Relaxed structures from a DFT study of the reaction Hf* + 2 In(CH3)3(g) → [2 In in Hf's place, with 2 CH3 adsorbed]* + Hf(CH3)4(g) at a top Hf atom (originally bonded to 6 O) on bare monoclinic HfO2(-111)

They can include metastable forms and reference structures, such as a clean host or a free molecule. Learned potentials proposed many of the starting structures, and made any amorphous part.

A slab (C2H6Hf35In2O72), relaxed in r2SCAN+rVV10 with the first 36 atoms held:
117
Lattice="11.8704 0 0 -4.9449 11.0328 0 0 0 27.5" pbc="T T F"
O 7.925 3.174 6
O 2.319 6.852 6
O -3.286 10.529 6
O 10.59 0.415 6.448
O 4.985 4.093 6.448
O -0.62 7.771 6.448
O 4.385 0.5 6.553
O -1.22 4.177 6.553
O 5.045 7.855 6.553
O 8.164 0.628 6.949
Hf 9.442 2.306 6.904
O 2.559 4.306 6.949
Hf 3.837 5.984 6.904
O -3.046 7.983 6.949
Hf -1.768 9.662 6.904
O 1.771 1.988 7.136
O 8.036 5.665 7.136
O 2.431 9.343 7.136
Hf 3.791 2.556 7.16
Hf -1.815 6.234 7.16
Hf 4.451 9.911 7.16
Hf 6.25 0.095 7.445
Hf 0.579 0.316 7.425
Hf 0.645 3.773 7.445
Hf 6.844 3.994 7.425
Hf 6.91 7.45 7.445
Hf 1.239 7.671 7.425
O 5.826 2.099 7.943
O 0.221 5.776 7.943
O 6.486 9.454 7.943
O -0.571 2.208 8.154
O 5.695 5.886 8.154
O 0.089 9.564 8.154
O 8.513 3.061 8.492
O 2.908 6.738 8.492
O -2.697 10.416 8.492
O 3.743 2.904 9.131
O -1.868 6.57 9.131
O 4.396 10.25 9.128
O 6.641 0.189 9.496
O 1.03 3.861 9.497
O 7.298 7.531 9.499
O 0.229 0.265 9.735
O 6.493 3.938 9.737
O 0.883 7.619 9.733
Hf 5.486 2.026 10.037
Hf -0.121 5.699 10.034
Hf 6.145 9.379 10.03
O 4.214 0.431 10.174
O -1.395 4.107 10.219
O 4.875 7.783 10.191
Hf -0.281 2.242 10.289
Hf 5.977 5.913 10.274
Hf 0.375 9.599 10.272
Hf 8.538 3.528 10.511
Hf 2.933 7.218 10.498
Hf -2.668 10.895 10.488
O 9.64 1.673 10.582
O 4.037 5.348 10.578
O -1.56 9.025 10.6
Hf 8.373 0.086 10.736
Hf 2.762 3.756 10.743
Hf -2.839 7.429 10.739
O 1.804 1.832 11.026
O 2.415 9.198 11.041
O 8.031 5.507 11.055
O 7.213 1.922 11.304
O 1.612 5.596 11.276
O -3.988 9.285 11.266
O -1.1 6.542 11.649
O 5.167 10.227 11.635
O 4.511 2.883 11.654
O -0.173 2.692 12.254
O 6.001 6.383 12.282
O 0.405 10.145 12.267
O 3.242 7.252 12.607
O -2.407 10.952 12.625
O 8.81 3.546 12.668
O 8.047 0.01 12.82
O 2.418 3.693 12.844
O -3.187 7.387 12.817
Hf 1.407 1.765 13.311
Hf 2.01 5.704 13.321
Hf 2.072 9.165 13.322
Hf -3.614 9.368 13.315
Hf 7.603 1.991 13.375
Hf 7.667 5.472 13.35
O 0.874 7.538 13.49
O 0.202 0.106 13.639
Hf 4.457 3.239 13.62
O 6.479 3.793 13.645
Hf -1.133 6.979 13.607
Hf 5.113 10.522 13.617
In -1.183 3.685 13.788
O 6.35 8.805 13.798
O 5.694 1.492 13.866
Hf 5.066 7.133 13.869
Hf -0.529 10.849 13.866
O 0.16 5.305 14.001
O 3.87 5.287 14.235
O -1.741 8.99 14.223
O 3.259 1.698 14.332
O -2.352 5.47 14.31
O 3.915 9.01 14.335
O 9.396 1.431 14.413
O 0.287 2.52 14.844
O 6.589 6.282 14.781
O 0.983 9.964 14.762
In 10.762 1.636 16.2
H 5.561 9.879 16.229
H 9.587 4.106 16.524
H -4.613 10.345 16.457
C 6.228 10.607 16.701
C 9.967 3.359 17.224
H -1.112 3.822 17.814
H 6.084 10.492 17.776
H 9.155 3.065 17.888

A slab (C2H6Hf35In2O72), relaxed in r2SCAN+rVV10 with the first 36 atoms held:
117
Lattice="11.8704 0 0 -4.9449 11.0328 0 0 0 27.5" pbc="T T F"
O 7.925 3.174 6
O 2.319 6.852 6
O -3.286 10.529 6
O 10.59 0.415 6.448
O 4.985 4.093 6.448
O -0.62 7.771 6.448
O 4.385 0.5 6.553
O -1.22 4.177 6.553
O 5.045 7.855 6.553
O 8.164 0.628 6.949
Hf 9.442 2.306 6.904
O 2.559 4.306 6.949
Hf 3.837 5.984 6.904
O -3.046 7.983 6.949
Hf -1.768 9.662 6.904
O 1.771 1.988 7.136
O 8.036 5.665 7.136
O 2.431 9.343 7.136
Hf 3.791 2.556 7.16
Hf -1.815 6.234 7.16
Hf 4.451 9.911 7.16
Hf 6.25 0.095 7.445
Hf 0.579 0.316 7.425
Hf 0.645 3.773 7.445
Hf 6.844 3.994 7.425
Hf 6.91 7.45 7.445
Hf 1.239 7.671 7.425
O 5.826 2.099 7.943
O 0.221 5.776 7.943
O 6.486 9.454 7.943
O -0.571 2.208 8.154
O 5.695 5.886 8.154
O 0.089 9.564 8.154
O 8.513 3.061 8.492
O 2.908 6.738 8.492
O -2.697 10.416 8.492
O 3.744 2.898 9.127
O -1.871 6.567 9.134
O 4.395 10.242 9.131
O 6.638 0.178 9.495
O 1.026 3.863 9.498
O 7.298 7.543 9.501
O 0.225 0.258 9.737
O 6.49 3.94 9.739
O 0.885 7.616 9.733
Hf 5.489 2.023 10.033
Hf -0.125 5.698 10.036
Hf 6.145 9.383 10.035
O 4.221 0.425 10.195
O -1.391 4.104 10.228
O 4.874 7.786 10.201
Hf -0.296 2.24 10.289
Hf 5.983 5.921 10.275
Hf 0.377 9.59 10.273
Hf 8.534 3.536 10.514
Hf 2.935 7.214 10.501
Hf -2.663 10.881 10.482
O 9.627 1.67 10.563
O 4.041 5.35 10.576
O -1.565 9.024 10.583
Hf 8.37 0.081 10.74
Hf 2.771 3.764 10.726
Hf -2.839 7.427 10.752
O 1.796 1.831 10.994
O 8.026 5.521 11.042
O 2.419 9.188 11.045
O 7.208 1.912 11.286
O 1.612 5.595 11.278
O -3.982 9.284 11.288
O 4.514 2.882 11.646
O -1.095 6.554 11.65
O 5.172 10.242 11.645
O -0.231 2.6 12.284
O 6.003 6.396 12.284
O 0.395 10.064 12.288
O 8.762 3.571 12.635
O 3.219 7.247 12.625
O -2.381 10.972 12.636
O 2.432 3.665 12.811
O -3.187 7.363 12.838
O 3.07 11.03 12.823
Hf 1.406 1.743 13.213
Hf 7.59 1.998 13.344
Hf 1.984 5.669 13.329
Hf 2.088 9.122 13.327
Hf -3.61 9.363 13.339
Hf 7.673 5.458 13.356
O 0.214 0.105 13.646
Hf 4.46 3.244 13.611
Hf -1.14 6.893 13.623
O 0.875 7.48 13.596
Hf 5.112 10.586 13.617
O 6.455 3.789 13.664
O 5.645 1.473 13.834
O 6.359 8.824 13.844
In -1.231 3.476 13.938
O 0.112 5.194 13.926
Hf 5.077 7.151 13.871
Hf -0.507 10.791 13.887
O 3.861 5.265 14.219
O -1.739 8.968 14.228
O 9.425 1.541 14.258
O -2.367 5.401 14.346
O 3.929 9.04 14.327
O 3.217 1.732 14.472
O 0.526 2.56 14.84
O 6.574 6.27 14.784
O 1.002 9.941 14.779
In 1.939 2.138 16.366
H -2.584 10.463 16.518
H -4.322 10.82 16.548
H 3.638 4.243 16.826
H 1.959 4.797 16.806
C 1.596 0.087 16.94
C 2.626 4.011 17.161
H -3.346 10.98 18.021
H 2.612 4.001 18.25

A slab (C2H6Hf35In2O72), relaxed in r2SCAN+rVV10 with the first 36 atoms held:
117
Lattice="11.8704 0 0 -4.9449 11.0328 0 0 0 27.5" pbc="T T F"
O 7.925 3.174 6
O 2.319 6.852 6
O -3.286 10.529 6
O 10.59 0.415 6.448
O 4.985 4.093 6.448
O -0.62 7.771 6.448
O 4.385 0.5 6.553
O -1.22 4.177 6.553
O 5.045 7.855 6.553
O 8.164 0.628 6.949
Hf 9.442 2.306 6.904
O 2.559 4.306 6.949
Hf 3.837 5.984 6.904
O -3.046 7.983 6.949
Hf -1.768 9.662 6.904
O 1.771 1.988 7.136
O 8.036 5.665 7.136
O 2.431 9.343 7.136
Hf 3.791 2.556 7.16
Hf -1.815 6.234 7.16
Hf 4.451 9.911 7.16
Hf 6.25 0.095 7.445
Hf 0.579 0.316 7.425
Hf 0.645 3.773 7.445
Hf 6.844 3.994 7.425
Hf 6.91 7.45 7.445
Hf 1.239 7.671 7.425
O 5.826 2.099 7.943
O 0.221 5.776 7.943
O 6.486 9.454 7.943
O -0.571 2.208 8.154
O 5.695 5.886 8.154
O 0.089 9.564 8.154
O 8.513 3.061 8.492
O 2.908 6.738 8.492
O -2.697 10.416 8.492
O 3.741 2.917 9.13
O -1.861 6.585 9.134
O 4.407 10.26 9.127
O 6.637 0.185 9.487
O 1.035 3.86 9.501
O 7.306 7.543 9.5
O 0.237 0.271 9.744
O 6.489 3.945 9.736
O 0.884 7.617 9.732
Hf 5.477 2.025 10.03
Hf -0.118 5.699 10.04
Hf 6.151 9.384 10.033
O 4.204 0.432 10.15
O -1.398 4.107 10.184
O 4.875 7.791 10.181
Hf -0.286 2.253 10.297
Hf 5.981 5.926 10.27
Hf 0.377 9.598 10.27
Hf 8.534 3.54 10.494
Hf 2.932 7.221 10.497
Hf -2.665 10.896 10.493
O 9.64 1.68 10.592
O 4.046 5.357 10.596
O -1.553 9.025 10.618
Hf 8.373 0.09 10.723
Hf 2.767 3.768 10.745
Hf -2.829 7.425 10.752
O 8.034 5.523 11.035
O 2.427 9.201 11.017
O 1.802 1.84 11.054
O 7.201 1.91 11.27
O 1.618 5.596 11.28
O -3.985 9.281 11.286
O 5.178 10.24 11.643
O 4.508 2.874 11.658
O -1.106 6.496 11.668
O 0.439 10.221 12.241
O -0.184 2.737 12.265
O 6.043 6.437 12.272
O 8.742 3.564 12.605
O 3.283 7.282 12.618
O -2.38 10.942 12.63
O 8.03 0.006 12.801
O 2.436 3.734 12.85
O -3.163 7.38 12.844
O 0.856 7.552 13.23
Hf 1.429 1.795 13.302
Hf 7.567 1.995 13.323
Hf 7.704 5.468 13.315
Hf 2.06 5.737 13.332
Hf 2.098 9.173 13.282
Hf -3.596 9.376 13.326
Hf 4.464 3.258 13.623
O 6.464 3.815 13.618
Hf -1.085 6.976 13.629
Hf 5.121 10.593 13.613
O 0.222 0.155 13.653
O 5.689 1.5 13.913
In -1.346 3.404 13.873
Hf 5.121 7.175 13.868
O 6.381 8.861 13.861
Hf -0.509 10.854 13.851
O 9.396 1.534 14.25
O 3.917 5.329 14.208
O -2.238 5.359 14.216
O -1.709 8.958 14.215
O 3.261 1.715 14.323
O 3.939 9.058 14.319
O 0.383 5.498 14.453
O 0.975 9.902 14.734
O 0.421 2.693 14.82
O 6.647 6.291 14.76
In 0.619 4.226 16.289
H 3.162 3.417 16.624
H 3.179 5.19 16.68
H 10.01 3.297 16.893
H -1.947 5.069 16.852
C 2.645 4.301 17.005
C -1.349 4.221 17.18
H 2.645 4.259 18.094
H -1.273 4.231 18.268

A slab (C2H6Hf35In2O72), relaxed in r2SCAN+rVV10 with the first 36 atoms held:
117
Lattice="11.8704 0 0 -4.9449 11.0328 0 0 0 27.5" pbc="T T F"
O 7.925 3.174 6
O 2.319 6.852 6
O -3.286 10.529 6
O 10.59 0.415 6.448
O 4.985 4.093 6.448
O -0.62 7.771 6.448
O 4.385 0.5 6.553
O -1.22 4.177 6.553
O 5.045 7.855 6.553
O 8.164 0.628 6.949
Hf 9.442 2.306 6.904
O 2.559 4.306 6.949
Hf 3.837 5.984 6.904
O -3.046 7.983 6.949
Hf -1.768 9.662 6.904
O 1.771 1.988 7.136
O 8.036 5.665 7.136
O 2.431 9.343 7.136
Hf 3.791 2.556 7.16
Hf -1.815 6.234 7.16
Hf 4.451 9.911 7.16
Hf 6.25 0.095 7.445
Hf 0.579 0.316 7.425
Hf 0.645 3.773 7.445
Hf 6.844 3.994 7.425
Hf 6.91 7.45 7.445
Hf 1.239 7.671 7.425
O 5.826 2.099 7.943
O 0.221 5.776 7.943
O 6.486 9.454 7.943
O -0.571 2.208 8.154
O 5.695 5.886 8.154
O 0.089 9.564 8.154
O 8.513 3.061 8.492
O 2.908 6.738 8.492
O -2.697 10.416 8.492
O 3.743 2.896 9.127
O -1.873 6.557 9.133
O 4.393 10.235 9.136
O 6.637 0.178 9.497
O 1.028 3.858 9.5
O 7.293 7.54 9.498
O 0.231 0.259 9.738
O 6.489 3.938 9.735
O 0.882 7.616 9.733
Hf 5.489 2.023 10.032
Hf -0.122 5.697 10.036
Hf 6.144 9.381 10.038
O 4.218 0.427 10.207
O 4.876 7.79 10.224
Hf -0.29 2.234 10.3
O -1.38 4.099 10.252
Hf 5.981 5.915 10.274
Hf 0.373 9.592 10.275
O 9.626 1.67 10.548
Hf 8.537 3.535 10.509
Hf 2.93 7.213 10.503
Hf -2.67 10.881 10.483
O 4.035 5.352 10.564
O -1.573 9.024 10.578
Hf 8.374 0.081 10.744
Hf 2.771 3.762 10.728
Hf -2.842 7.422 10.746
O 1.816 1.832 11.012
O 8.024 5.52 11.035
O 2.41 9.189 11.048
O 7.215 1.911 11.28
O 1.613 5.594 11.278
O -3.994 9.272 11.287
O 4.525 2.901 11.642
O -1.094 6.562 11.645
O 5.202 10.279 11.66
O -0.23 2.515 12.301
O 5.983 6.345 12.29
O 0.371 10.059 12.291
O 8.771 3.578 12.624
O 3.206 7.244 12.623
O -2.469 10.941 12.634
O 2.411 3.663 12.821
O -3.193 7.346 12.831
O 3.069 11.011 12.824
Hf 1.463 1.764 13.263
Hf 7.601 1.994 13.336
Hf 1.981 5.669 13.333
Hf 2.054 9.124 13.338
Hf -3.611 9.328 13.341
Hf 7.667 5.448 13.362
Hf 4.472 3.225 13.612
Hf -1.147 6.881 13.621
O 0.868 7.469 13.629
Hf 5.079 10.557 13.64
O 6.477 3.775 13.696
O 5.689 1.456 13.821
O 6.327 8.806 13.768
O 0.258 0.071 13.949
In -1.242 3.473 13.902
O 0.101 5.169 13.878
Hf 5.06 7.127 13.865
Hf -0.527 10.819 13.889
O 9.429 1.533 14.228
O 3.852 5.261 14.226
O -1.75 8.949 14.218
O 3.284 1.687 14.309
O 3.905 9.029 14.338
O -2.373 5.399 14.353
O 6.575 6.285 14.785
O 0.98 9.955 14.782
O 0.451 2.532 14.891
In 0.271 0.845 16.138
H -2.383 10.391 16.374
H 4.771 10.511 16.365
H 2.908 1.049 16.81
C 2.195 0.234 16.917
C 10.198 0.297 16.913
H 9.523 1.15 16.898
H 5.388 10.973 17.935
H -2.836 10.986 17.967

A slab (C2H6Hf35In2O72), relaxed in r2SCAN+rVV10 with the first 36 atoms held:
117
Lattice="11.8704 0 0 -4.9449 11.0328 0 0 0 27.5" pbc="T T F"
O 7.925 3.174 6
O 2.319 6.852 6
O -3.286 10.529 6
O 10.59 0.415 6.448
O 4.985 4.093 6.448
O -0.62 7.771 6.448
O 4.385 0.5 6.553
O -1.22 4.177 6.553
O 5.045 7.855 6.553
O 8.164 0.628 6.949
Hf 9.442 2.306 6.904
O 2.559 4.306 6.949
Hf 3.837 5.984 6.904
O -3.046 7.983 6.949
Hf -1.768 9.662 6.904
O 1.771 1.988 7.136
O 8.036 5.665 7.136
O 2.431 9.343 7.136
Hf 3.791 2.556 7.16
Hf -1.815 6.234 7.16
Hf 4.451 9.911 7.16
Hf 6.25 0.095 7.445
Hf 0.579 0.316 7.425
Hf 0.645 3.773 7.445
Hf 6.844 3.994 7.425
Hf 6.91 7.45 7.445
Hf 1.239 7.671 7.425
O 5.826 2.099 7.943
O 0.221 5.776 7.943
O 6.486 9.454 7.943
O -0.571 2.208 8.154
O 5.695 5.886 8.154
O 0.089 9.564 8.154
O 8.513 3.061 8.492
O 2.908 6.738 8.492
O -2.697 10.416 8.492
O 3.755 2.909 9.126
O -1.879 6.552 9.131
O 4.392 10.237 9.134
O 6.645 0.185 9.502
O 1.026 3.872 9.498
O 7.288 7.533 9.497
O 0.217 0.252 9.739
O 6.494 3.939 9.727
O 0.881 7.61 9.736
Hf 5.485 2.027 10.033
Hf -0.125 5.694 10.037
Hf 6.144 9.382 10.033
O 4.224 0.425 10.187
O -1.386 4.099 10.235
O 4.869 7.781 10.223
Hf -0.266 2.231 10.305
Hf 5.957 5.912 10.259
Hf 0.377 9.595 10.271
Hf 8.554 3.517 10.491
Hf 2.923 7.202 10.505
Hf -2.67 10.904 10.5
O 9.63 1.67 10.571
O 4.028 5.346 10.569
O -1.562 9.019 10.57
Hf 8.373 0.076 10.747
Hf 2.755 3.738 10.744
Hf -2.836 7.449 10.726
O 1.825 1.838 10.955
O 8.004 5.508 11.042
O 2.418 9.179 11.047
O 7.23 1.938 11.293
O 1.598 5.59 11.298
O -3.993 9.275 11.275
O 4.52 2.884 11.648
O -1.116 6.554 11.644
O 5.178 10.246 11.65
O -0.204 2.566 12.275
O 5.972 6.347 12.303
O 0.394 10.086 12.276
O 3.206 7.218 12.64
O -2.4 10.911 12.62
O 8.816 3.643 12.677
O 2.423 3.672 12.836
O -3.202 7.351 12.805
O 3.066 11.021 12.824
Hf 7.674 5.424 13.218
Hf 7.601 1.999 13.345
Hf 2.053 9.141 13.341
Hf -3.616 9.357 13.327
Hf 1.379 1.779 13.429
Hf 1.944 5.654 13.35
Hf 4.449 3.216 13.616
O 6.467 3.802 13.634
Hf -1.161 6.925 13.611
O 0.85 7.48 13.596
Hf 5.117 10.561 13.624
O 0.213 0.062 13.737
O 5.707 1.472 13.842
O 6.335 8.77 13.806
In -1.212 3.408 13.948
O 0.007 5.206 13.885
Hf 5.02 7.135 13.859
Hf -0.54 10.834 13.864
O 9.419 1.519 14.245
O -1.745 8.95 14.217
O 3.302 1.668 14.335
O 3.842 5.28 14.257
O 3.918 9.011 14.326
O 9.359 5.545 14.527
O 6.601 6.255 14.816
O 0.972 9.949 14.772
O 0.464 2.599 14.882
In 8.089 5.943 16.366
H 6.892 3.533 16.485
H 7.843 8.614 16.569
H 8.642 3.297 16.689
H -2.312 8.217 16.776
C 7.787 3.908 16.986
C -3.326 7.926 17.047
H 7.655 3.808 18.062
H -3.443 8.008 18.126
